Relaxed crystal structures

Li4Zn2Al4Si5 (I-4), relaxed in r2SCAN:
{"group": "I-4", "cell": {"a": 9.336, "c": 5.903}, "sites": [["Zn", "2a", 0, 0, 0], ["Zn", "2b", 0, 0, 0.5], ["Al", "8g", 0.199, 0.4002, 0.001], ["Li", "8g", 0.2058, 0.4007, 0.5], ["Si", "8g", 0.0996, 0.1987, 0.2561], ["Si", "2d", 0, 0.5, 0.75]]}

Li2ZnSi4 (I-4), relaxed in r2SCAN:
{"group": "I-4", "cell": {"a": 8.973, "c": 5.686}, "sites": [["Zn", "2a", 0, 0, 0], ["Zn", "2d", 0, 0.5, 0.75], ["Si", "8g", 0.197, 0.3944, 0.0131], ["Si", "8g", 0.0984, 0.1931, 0.2726], ["Li", "8g", 0.204, 0.4071, 0.5086]]}

LiZnAl4Sb5 (I-4), relaxed in r2SCAN:
{"group": "I-4", "cell": {"a": 9.835, "c": 6.172}, "sites": [["Zn", "2a", 0, 0, 0], ["Li", "2b", 0, 0, 0.5], ["Al", "8g", 0.2004, 0.4025, -0.0012], ["Sb", "8g", 0.1019, 0.2018, 0.2444], ["Sb", "2d", 0, 0.5, 0.75]]}

CuZnAl4Sb5 (I-4), relaxed in r2SCAN:
{"group": "I-4", "cell": {"a": 9.786, "c": 6.17}, "sites": [["Zn", "2a", 0, 0, 0], ["Cu", "2b", 0, 0, 0.5], ["Al", "8g", 0.2032, 0.4049, -0.0021], ["Sb", "8g", 0.102, 0.2007, 0.2434], ["Sb", "2d", 0, 0.5, 0.75]]}

LiZnAl4As5 (I-4), relaxed in r2SCAN:
{"group": "I-4", "cell": {"a": 9.069, "c": 5.696}, "sites": [["Zn", "2a", 0, 0, 0], ["Li", "2b", 0, 0, 0.5], ["Al", "8g", 0.1962, 0.3986, 1.0004], ["As", "8g", 0.1011, 0.2023, 0.2536], ["As", "2d", 0, 0.5, 0.75]]}

Li4Zn2Si3 (I-4), relaxed in r2SCAN:
{"group": "I-4", "cell": {"a": 9.374, "c": 5.927}, "sites": [["Si", "2a", 0, 0, 0], ["Zn", "8g", 0.1886, 0.3939, -0.0004], ["Si", "8g", 0.0991, 0.1885, 0.2435], ["Si", "2d", 0, 0.5, 0.75], ["Li", "8g", 0.1834, 0.4057, 0.476], ["Li", "8g", 0.0897, 0.1849, 0.7111]]}

Li2ZnGe2Si2 (I-4), relaxed in r2SCAN:
{"group": "I-4", "cell": {"a": 9.119, "c": 5.772}, "sites": [["Zn", "2a", 0, 0, 0], ["Zn", "2d", 0, 0.5, 0.75], ["Si", "8g", 0.1941, 0.3965, 0.0081], ["Ge", "8g", 0.0982, 0.1932, 0.271], ["Li", "8g", 0.2033, 0.4061, 0.508]]}
